Relaxed structures from a DFT study of these cases:
- H2 adsorbed on amorphous SiO2 with 4.1 OH per nm², carrying the product of O-H* + Mo(PhEt)2 → O-Mo(PhEt)(PhEt·H)*
- the reaction Mo(PhEt)(PhEt·H)* + H2 → MoH(PhEt)* + PhEt·H2 on amorphous SiO2 with 4.1 OH per nm², carrying the product of O-H* + Mo(PhEt)2 → O-Mo(PhEt)(PhEt·H)*
- the reaction Mo(PhEt)(PhEt·H)* + H2 → Mo(PhEt·H)(H2)* + PhEt (with the co-reactant's H-H bond parted) on amorphous SiO2 with 4.1 OH per nm², carrying the product of O-H* + Mo(PhEt)2 → O-Mo(PhEt)(PhEt·H)*
- the reaction Mo(PhEt)(PhEt·H)* + H2 → MoH(PhEt)(PhEt·H)* + H* (with that H on an atom that held the fragment) on amorphous SiO2 with 4.1 OH per nm², carrying the product of O-H* + Mo(PhEt)2 → O-Mo(PhEt)(PhEt·H)*

They can include metastable forms and reference structures, such as a clean host or a free molecule. Learned potentials proposed many of the starting structures, and made any amorphous part.

A slab (C16H32MoO60Si29), relaxed in r2SCAN+rVV10 with the first 34 atoms held:
138
Lattice="12.0481 0 0 -0.1842 12.0409 0 0 0 30" pbc="T T F"
H 6.495 8.504 6
H 1.397 2.37 6.221
H 5.891 4.253 6.189
H 11.44 11.547 6.236
O 0.269 11.59 6.618
O 0.771 2.226 6.933
O 8.161 3.645 7.092
H 10.634 4.226 7.212
Si 6.606 3.958 7.436
Si 6.571 8.685 7.449
Si 0.771 0.764 7.654
O 7.192 10.182 7.744
H 2.94 4.14 7.884
Si 9.444 3.98 8.027
O 5.941 2.668 8.148
O 7.549 7.546 8.092
O 5.076 8.57 8.086
O 2.237 0.405 8.21
O 6.488 5.182 8.481
O 9.145 0.083 8.704
O 11.695 0.874 8.784
O 9.067 5.368 8.81
O 3.884 10.753 8.875
O 9.703 2.679 8.951
Si 7.654 6.183 8.968
Si 7.948 10.878 9
Si 3.326 0.06 9.346
Si 10.2 1.178 9.301
Si 4.285 9.267 9.312
O 8.806 9.659 9.647
O 2.968 8.441 9.835
O 6.863 11.426 10.101
O 5.329 9.28 10.562
O 2.308 11.819 10.685
Si 3.031 4.3 9.331
O 3.043 5.896 9.455
O 4.468 1.163 9.658
Si 5.366 2.507 9.659
O 4.397 3.745 9.995
O 1.826 3.605 10.163
O 7.316 6.426 10.532
Si 2.853 7.018 10.571
O 6.553 2.586 10.764
O 10.371 1.103 10.902
Si 9.187 9.475 11.222
O 1.406 6.769 11.26
O 11.754 3.288 11.549
O 10.653 10.034 11.545
O 4.13 7.035 11.587
O 9.059 3.193 11.704
Si 1.321 3.328 11.68
O 9.005 7.958 11.711
Si 7.105 11.497 11.702
Si 10.467 2.387 11.898
Si 4.967 8.403 11.915
O 7.997 0.853 12.045
Si 7.644 2.429 11.951
Si 7.663 7.075 11.965
Si 2 0.288 12.14
O 8.143 10.339 12.107
O 1.968 1.924 12.221
O 0.316 11.817 12.399
O 6.408 7.981 12.502
O 1.717 4.588 12.654
Si 1.179 6.135 12.746
O 5.847 11.35 12.706
O 3.992 9.266 12.868
Si 11.369 10.644 12.862
O 7.948 6.018 13.142
O 2.755 11.626 13.267
O 10.683 1.893 13.41
O 7.128 2.809 13.422
O 11.726 6.143 13.357
O 0.154 9.396 13.467
O 1.948 7.242 13.673
H 4.995 2.967 13.833
O 10.278 11.331 13.883
Si 3.37 10.285 13.96
H 5.475 5.377 14.11
Si 1.139 8.483 14.383
H 7.994 10.411 14.422
Si 5.945 11.327 14.356
Si 10.23 0.799 14.506
C 4.44 3.52 14.574
C 4.744 4.892 14.743
Si 8.301 6.332 14.717
O 9.721 7.137 14.743
O 6.204 0.794 14.883
O 8.722 1.203 14.938
Si 7.285 2.004 14.854
Si 11.221 6.557 14.876
O 2.285 9.507 14.889
O 7.135 10.335 14.856
O 4.569 10.724 14.939
H 7.072 8.176 15.156
H 3.422 1.75 15.275
C 3.588 2.806 15.429
O 7.149 7.245 15.404
O 0.171 7.73 15.446
O 8.557 4.974 15.532
H 7.863 4.251 15.723
C 4.056 5.619 15.74
O 11.202 0.833 15.802
H 4.214 6.683 15.849
O 11.274 5.285 15.876
O 6.981 3.061 15.99
H 10.385 4.895 15.964
H 1.699 0.877 16.444
H 11.125 1.586 16.391
C 2.885 3.53 16.436
C 3.064 4.941 16.493
Mo 5.103 3.913 16.801
H 0.866 3.163 16.892
C 1.844 2.872 17.299
H 2.523 5.492 17.255
C 1.948 1.355 17.391
H 2.956 1.041 17.671
H 5.924 7.295 17.668
H 7.562 5.502 17.809
H 1.251 0.967 18.135
H 8.028 3.094 18.132
C 6.809 4.837 18.218
H 1.882 3.321 18.298
H 4.278 7.074 18.264
H 6.14 1.547 18.466
C 5.573 5.392 18.539
C 5.331 6.872 18.482
C 6.012 2.614 18.606
C 7.223 3.492 18.75
C 4.75 3.093 18.926
C 4.523 4.501 18.916
H 3.914 2.426 19.094
H 3.553 4.897 19.183
H 7.602 3.535 19.786
C 5.714 7.533 19.808
H 5.538 8.609 19.767
H 6.77 7.368 20.028
H 5.131 7.124 20.636

A slab (C8H24MoO60Si29), relaxed in r2SCAN+rVV10 with the first 34 atoms held:
122
Lattice="12.0481 0 0 -0.1842 12.0409 0 0 0 30" pbc="T T F"
H 6.495 8.504 6
H 1.397 2.37 6.221
H 5.891 4.253 6.189
H 11.44 11.547 6.236
O 0.269 11.59 6.618
O 0.771 2.226 6.933
O 8.161 3.645 7.092
H 10.634 4.226 7.212
Si 6.606 3.958 7.436
Si 6.571 8.685 7.449
Si 0.771 0.764 7.654
O 7.192 10.182 7.744
H 2.94 4.14 7.884
Si 9.444 3.98 8.027
O 5.941 2.668 8.148
O 7.549 7.546 8.092
O 5.076 8.57 8.086
O 2.237 0.405 8.21
O 6.488 5.182 8.481
O 9.145 0.083 8.704
O 11.695 0.874 8.784
O 9.067 5.368 8.81
O 3.884 10.753 8.875
O 9.703 2.679 8.951
Si 7.654 6.183 8.968
Si 7.948 10.878 9
Si 3.326 0.06 9.346
Si 10.2 1.178 9.301
Si 4.285 9.267 9.312
O 8.806 9.659 9.647
O 2.968 8.441 9.835
O 6.863 11.426 10.101
O 5.329 9.28 10.562
O 2.308 11.819 10.685
Si 3.018 4.298 9.33
O 3.021 5.894 9.457
O 4.47 1.163 9.659
Si 5.363 2.513 9.665
O 4.387 3.748 9.989
O 1.812 3.595 10.155
O 7.314 6.425 10.532
Si 2.851 7.02 10.573
O 6.531 2.607 10.799
O 10.348 1.097 10.902
Si 9.195 9.469 11.216
O 1.408 6.782 11.273
O 11.731 3.282 11.538
O 10.674 10.005 11.512
O 4.136 7.03 11.578
Si 1.3 3.318 11.669
O 8.999 7.956 11.712
Si 7.107 11.487 11.703
O 9.038 3.184 11.753
Si 10.452 2.376 11.902
Si 4.964 8.4 11.913
Si 7.613 2.431 11.992
Si 7.657 7.075 11.965
Si 2.004 0.284 12.14
O 7.965 0.856 12.056
O 8.171 10.353 12.106
O 1.947 1.919 12.217
O 0.323 11.797 12.376
O 6.409 7.99 12.5
O 1.691 4.577 12.645
Si 1.171 6.128 12.747
O 5.859 11.315 12.717
Si 11.415 10.589 12.824
O 3.977 9.259 12.855
O 7.943 6.02 13.144
O 11.712 6.162 13.343
O 2.757 11.621 13.266
O 10.706 1.854 13.4
O 0.221 9.339 13.382
O 7.128 2.767 13.501
O 1.963 7.19 13.705
O 10.343 11.248 13.88
Si 3.363 10.276 13.957
Si 1.162 8.457 14.373
H 7.991 10.323 14.433
Si 5.954 11.26 14.365
Si 10.318 0.72 14.479
Si 8.288 6.352 14.713
O 9.705 7.16 14.736
Si 7.378 1.866 14.849
O 6.25 0.718 14.929
O 8.783 1.036 14.892
Si 11.208 6.581 14.861
O 2.283 9.498 14.887
O 7.127 10.246 14.855
O 4.566 10.692 14.939
H 6.986 8.136 15.185
O 7.128 7.212 15.432
O 0.151 7.758 15.428
O 8.586 5.002 15.539
H 7.963 4.253 15.713
O 11.306 0.81 15.758
H 10.39 4.91 15.946
O 11.274 5.309 15.858
H 11.521 1.683 16.093
O 7.23 2.885 16.079
H 4.856 2.345 16.983
H 5.252 1.624 17.375
H 9.358 1.868 17.848
Mo 6.345 2.954 17.861
H 8.975 4.327 18.115
H 7.444 0.355 18.416
C 8.347 3.605 18.627
C 8.787 2.149 18.736
C 7.474 1.385 18.751
H 7.52 6.133 18.912
C 7.374 4.101 19.523
H 9.422 1.952 19.614
C 6.483 1.799 19.717
C 7.244 5.571 19.809
H 6.202 5.82 20.034
H 5.733 1.116 20.095
C 6.49 3.157 20.123
H 5.669 3.532 20.728
H 9.184 5.769 20.757
C 8.139 5.991 20.976
H 8.05 7.061 21.167
H 7.867 5.457 21.889

A slab (C8H24MoO60Si29), relaxed in r2SCAN+rVV10 with the first 34 atoms held:
122
Lattice="12.0481 0 0 -0.1842 12.0409 0 0 0 30" pbc="T T F"
H 6.495 8.504 6
H 1.397 2.37 6.221
H 5.891 4.253 6.189
H 11.44 11.547 6.236
O 0.269 11.59 6.618
O 0.771 2.226 6.933
O 8.161 3.645 7.092
H 10.634 4.226 7.212
Si 6.606 3.958 7.436
Si 6.571 8.685 7.449
Si 0.771 0.764 7.654
O 7.192 10.182 7.744
H 2.94 4.14 7.884
Si 9.444 3.98 8.027
O 5.941 2.668 8.148
O 7.549 7.546 8.092
O 5.076 8.57 8.086
O 2.237 0.405 8.21
O 6.488 5.182 8.481
O 9.145 0.083 8.704
O 11.695 0.874 8.784
O 9.067 5.368 8.81
O 3.884 10.753 8.875
O 9.703 2.679 8.951
Si 7.654 6.183 8.968
Si 7.948 10.878 9
Si 3.326 0.06 9.346
Si 10.2 1.178 9.301
Si 4.285 9.267 9.312
O 8.806 9.659 9.647
O 2.968 8.441 9.835
O 6.863 11.426 10.101
O 5.329 9.28 10.562
O 2.308 11.819 10.685
Si 3.014 4.296 9.33
O 3.007 5.891 9.459
O 4.471 1.165 9.661
Si 5.364 2.517 9.67
O 4.386 3.751 9.987
O 1.811 3.583 10.154
O 7.313 6.422 10.532
Si 2.849 7.02 10.574
O 6.52 2.623 10.821
O 10.342 1.091 10.902
Si 9.201 9.47 11.214
O 1.409 6.784 11.283
O 11.729 3.273 11.539
O 10.689 9.984 11.501
O 4.138 7.027 11.573
Si 1.298 3.308 11.668
O 8.996 7.958 11.709
Si 7.107 11.485 11.704
O 9.039 3.182 11.762
Si 10.45 2.367 11.903
Si 4.959 8.401 11.911
Si 7.611 2.437 12.009
Si 7.65 7.084 11.96
Si 2.008 0.276 12.143
O 7.95 0.861 12.056
O 8.19 10.367 12.103
O 1.941 1.91 12.222
O 0.332 11.776 12.373
O 6.407 8.003 12.491
O 1.689 4.567 12.642
O 5.863 11.301 12.72
Si 1.174 6.117 12.751
O 3.964 9.254 12.849
Si 11.438 10.555 12.814
O 7.931 6.041 13.153
O 11.711 6.153 13.343
O 2.76 11.615 13.271
O 10.71 1.833 13.397
O 0.242 9.302 13.365
O 7.168 2.766 13.54
O 1.973 7.163 13.719
O 10.375 11.205 13.882
Si 3.361 10.267 13.96
Si 1.174 8.433 14.379
Si 5.95 11.256 14.369
Si 10.341 0.679 14.463
H 8.013 10.383 14.489
Si 8.255 6.446 14.71
O 9.706 7.187 14.731
O 8.788 0.929 14.844
O 6.243 0.718 14.923
Si 7.417 1.813 14.852
Si 11.197 6.579 14.854
O 2.283 9.486 14.891
O 7.133 10.251 14.862
O 4.569 10.675 14.938
H 7.035 8.307 15.156
O 7.124 7.368 15.377
O 0.153 7.739 15.43
H 7.831 4.377 15.642
O 8.477 5.101 15.586
O 11.308 0.815 15.755
O 11.215 5.296 15.842
H 10.319 4.929 15.935
H 11.644 1.688 15.965
O 7.378 2.766 16.15
H 10.458 3.619 17.828
Mo 7.75 2.74 18.04
H 9.278 5.778 18.146
H 10.62 1.174 18.315
H 6.697 1.516 18.465
C 9.829 3.15 18.584
H 6.524 3.718 18.613
C 10.167 1.772 19.107
C 9.086 5.53 19.194
H 8.552 0.211 19.321
C 9.004 4.039 19.348
C 8.777 1.268 19.397
H 8.121 5.975 19.451
H 11.166 5.693 19.795
H 10.258 7.2 19.935
H 10.853 1.757 19.968
C 10.198 6.119 20.064
C 7.948 2.048 20.257
C 8.092 3.439 20.258
H 7.118 1.6 20.786
H 7.421 4.063 20.832
H 10.019 5.909 21.12

A slab (C16H32MoO60Si29), relaxed in r2SCAN+rVV10 with the first 34 atoms held:
138
Lattice="12.0481 0 0 -0.1842 12.0409 0 0 0 30" pbc="T T F"
H 6.495 8.504 6
H 1.397 2.37 6.221
H 5.891 4.253 6.189
H 11.44 11.547 6.236
O 0.269 11.59 6.618
O 0.771 2.226 6.933
O 8.161 3.645 7.092
H 10.634 4.226 7.212
Si 6.606 3.958 7.436
Si 6.571 8.685 7.449
Si 0.771 0.764 7.654
O 7.192 10.182 7.744
H 2.94 4.14 7.884
Si 9.444 3.98 8.027
O 5.941 2.668 8.148
O 7.549 7.546 8.092
O 5.076 8.57 8.086
O 2.237 0.405 8.21
O 6.488 5.182 8.481
O 9.145 0.083 8.704
O 11.695 0.874 8.784
O 9.067 5.368 8.81
O 3.884 10.753 8.875
O 9.703 2.679 8.951
Si 7.654 6.183 8.968
Si 7.948 10.878 9
Si 3.326 0.06 9.346
Si 10.2 1.178 9.301
Si 4.285 9.267 9.312
O 8.806 9.659 9.647
O 2.968 8.441 9.835
O 6.863 11.426 10.101
O 5.329 9.28 10.562
O 2.308 11.819 10.685
Si 3.033 4.3 9.332
O 3.047 5.896 9.455
O 4.468 1.162 9.658
Si 5.365 2.506 9.657
O 4.399 3.744 9.996
O 1.827 3.607 10.165
O 7.32 6.423 10.535
Si 2.853 7.018 10.571
O 6.562 2.581 10.75
O 10.376 1.103 10.902
Si 9.186 9.475 11.223
O 1.404 6.766 11.257
O 10.649 10.038 11.549
O 11.759 3.287 11.555
O 4.128 7.037 11.589
O 9.065 3.192 11.699
Si 1.325 3.33 11.683
O 9.004 7.957 11.712
Si 7.105 11.497 11.701
Si 7.651 2.426 11.936
Si 10.472 2.385 11.901
Si 4.966 8.404 11.915
O 8.005 0.85 12.04
Si 7.663 7.075 11.97
Si 2 0.289 12.139
O 8.137 10.335 12.109
O 1.972 1.925 12.222
O 0.315 11.821 12.402
O 6.407 7.983 12.501
O 1.72 4.592 12.655
Si 1.179 6.138 12.746
O 5.845 11.36 12.703
O 3.993 9.269 12.868
Si 11.363 10.652 12.866
O 7.943 6.03 13.159
O 2.756 11.628 13.267
O 10.68 1.894 13.415
O 7.122 2.812 13.398
O 11.728 6.144 13.361
O 0.146 9.405 13.478
H 5.126 3.393 13.71
O 1.946 7.253 13.666
O 10.269 11.343 13.883
Si 3.371 10.287 13.962
H 5.361 5.781 14.32
Si 1.138 8.488 14.385
H 7.992 10.43 14.401
Si 5.941 11.342 14.354
Si 10.208 0.807 14.511
C 4.495 3.79 14.49
Si 8.299 6.36 14.733
O 9.727 7.151 14.746
Si 7.261 2.025 14.838
O 6.184 0.813 14.874
O 8.7 1.226 14.934
H 3.624 1.857 14.919
C 4.679 5.139 14.857
Si 11.223 6.56 14.88
O 2.285 9.511 14.89
O 7.143 10.366 14.856
O 4.57 10.729 14.938
C 3.683 2.895 15.21
H 7.095 8.227 15.171
O 7.161 7.293 15.415
O 0.178 7.73 15.449
O 8.539 5.009 15.564
H 7.838 4.286 15.726
O 11.151 0.84 15.829
H 2.01 0.66 15.907
O 11.27 5.289 15.879
C 3.895 5.651 15.92
O 6.944 3.099 15.953
H 10.378 4.906 15.978
H 3.954 6.698 16.181
C 2.885 3.402 16.274
H 10.951 1.511 16.484
H 0.9 2.762 16.52
C 2.935 4.802 16.525
Mo 5.054 3.91 16.775
C 2.148 1.047 16.918
C 1.873 2.544 16.978
H 3.17 0.817 17.229
H 2.319 5.197 17.324
H 1.456 0.502 17.559
H 5.818 7.22 17.842
H 7.486 5.419 17.893
H 1.792 2.882 18.018
H 7.963 3.002 18.101
H 6.079 1.428 18.323
C 6.731 4.731 18.259
C 5.944 2.486 18.525
H 4.195 6.965 18.485
C 5.491 5.266 18.607
C 7.147 3.363 18.727
C 5.254 6.748 18.65
C 4.676 2.943 18.84
H 3.839 2.263 18.941
C 4.441 4.349 18.915
H 3.465 4.721 19.195
H 7.511 3.352 19.769
C 5.69 7.326 19.998
H 5.513 8.402 20.032
H 6.754 7.15 20.166
H 5.14 6.866 20.822

A slab (C8H22MoO60Si29), relaxed in r2SCAN+rVV10 with the first 34 atoms held:
120
Lattice="12.0481 0 0 -0.1842 12.0409 0 0 0 30" pbc="T T F"
H 6.495 8.504 6
H 1.397 2.37 6.221
H 5.891 4.253 6.189
H 11.44 11.547 6.236
O 0.269 11.59 6.618
O 0.771 2.226 6.933
O 8.161 3.645 7.092
H 10.634 4.226 7.212
Si 6.606 3.958 7.436
Si 6.571 8.685 7.449
Si 0.771 0.764 7.654
O 7.192 10.182 7.744
H 2.94 4.14 7.884
Si 9.444 3.98 8.027
O 5.941 2.668 8.148
O 7.549 7.546 8.092
O 5.076 8.57 8.086
O 2.237 0.405 8.21
O 6.488 5.182 8.481
O 9.145 0.083 8.704
O 11.695 0.874 8.784
O 9.067 5.368 8.81
O 3.884 10.753 8.875
O 9.703 2.679 8.951
Si 7.654 6.183 8.968
Si 7.948 10.878 9
Si 3.326 0.06 9.346
Si 10.2 1.178 9.301
Si 4.285 9.267 9.312
O 8.806 9.659 9.647
O 2.968 8.441 9.835
O 6.863 11.426 10.101
O 5.329 9.28 10.562
O 2.308 11.819 10.685
Si 3.036 4.299 9.332
O 3.066 5.895 9.456
O 4.475 1.158 9.659
Si 5.37 2.504 9.658
O 4.397 3.735 10.002
O 1.819 3.613 10.155
O 7.322 6.443 10.531
Si 2.858 7.018 10.567
O 6.59 2.597 10.728
O 10.355 1.085 10.901
O 1.404 6.766 11.238
Si 9.182 9.478 11.225
O 10.647 10.044 11.526
O 11.755 3.26 11.551
O 4.125 7.044 11.594
Si 1.325 3.329 11.675
O 9.004 7.963 11.74
Si 7.091 11.495 11.705
O 9.078 3.167 11.827
Si 10.498 2.331 11.925
Si 4.964 8.412 11.924
O 7.995 0.849 12.035
Si 7.618 2.413 11.963
Si 7.657 7.086 11.973
Si 2.001 0.295 12.137
O 8.125 10.33 12.108
O 1.984 1.932 12.211
O 0.307 11.843 12.369
O 6.399 7.968 12.52
O 1.705 4.597 12.639
Si 1.176 6.145 12.728
O 5.838 11.376 12.713
Si 11.371 10.661 12.838
O 4.001 9.278 12.879
O 7.938 5.98 13.107
O 11.718 6.151 13.334
O 2.748 11.63 13.26
O 10.747 1.841 13.431
O 7.025 2.813 13.395
H 4.872 4.965 13.354
O 0.178 9.423 13.423
H 9.308 3.879 13.616
O 1.923 7.265 13.651
O 10.274 11.318 13.861
Si 3.377 10.305 13.97
H 4.364 2.699 14.26
H 7.917 10.314 14.28
C 4.497 4.849 14.362
Si 1.137 8.515 14.366
Si 5.945 11.375 14.373
Si 10.198 0.766 14.519
O 9.362 4.28 14.496
Si 8.632 5.726 14.545
Si 7.266 2.045 14.849
H 4.469 6.996 14.804
O 6.169 0.847 14.897
O 8.688 1.223 14.853
C 4.109 3.573 14.856
Si 11.333 6.503 14.907
O 9.746 6.859 14.879
O 2.288 9.52 14.886
O 7.17 10.449 14.871
O 4.567 10.76 14.944
C 4.277 6.003 15.187
H 1.812 1.654 15.325
O 0.137 7.796 15.421
H 11.243 4.457 15.682
O 7.585 5.751 15.805
O 11.082 0.772 15.869
O 11.702 5.277 15.891
O 7.036 3.114 15.983
C 3.787 3.349 16.219
Mo 5.648 4.555 16.179
H 7.386 6.607 16.198
H 4.113 1.251 16.268
C 1.992 1.618 16.403
C 3.685 5.816 16.452
H 10.803 1.336 16.592
C 3.44 1.982 16.722
H 1.742 0.614 16.75
H 1.301 2.324 16.87
C 3.598 4.52 17.025
H 3.569 6.677 17.1
H 5.681 5.768 17.381
H 3.61 1.946 17.802
H 3.301 4.407 18.059

A molecule (C8H12), relaxed in r2SCAN+rVV10:
20
C8H12
H 2.75 -1.729 0.078
C -1.802 2.152 -0.278
C -0.359 1.723 -0.486
C -0.038 0.3 -0.155
C 1.36 -0.168 -0.473
C 1.82 -1.294 0.449
C 0.754 -2.34 0.6
C -0.535 -1.982 0.545
C -0.922 -0.598 0.312
H -1.933 3.2 -0.548
H -2.484 1.56 -0.89
H -2.103 2.036 0.765
H 0.307 2.371 0.098
H -0.065 1.899 -1.53
H 2.061 0.669 -0.429
H 2.049 -0.883 1.444
H 1.041 -3.363 0.817
H -1.316 -2.717 0.703
H -1.952 -0.316 0.493
H 1.368 -0.519 -1.516
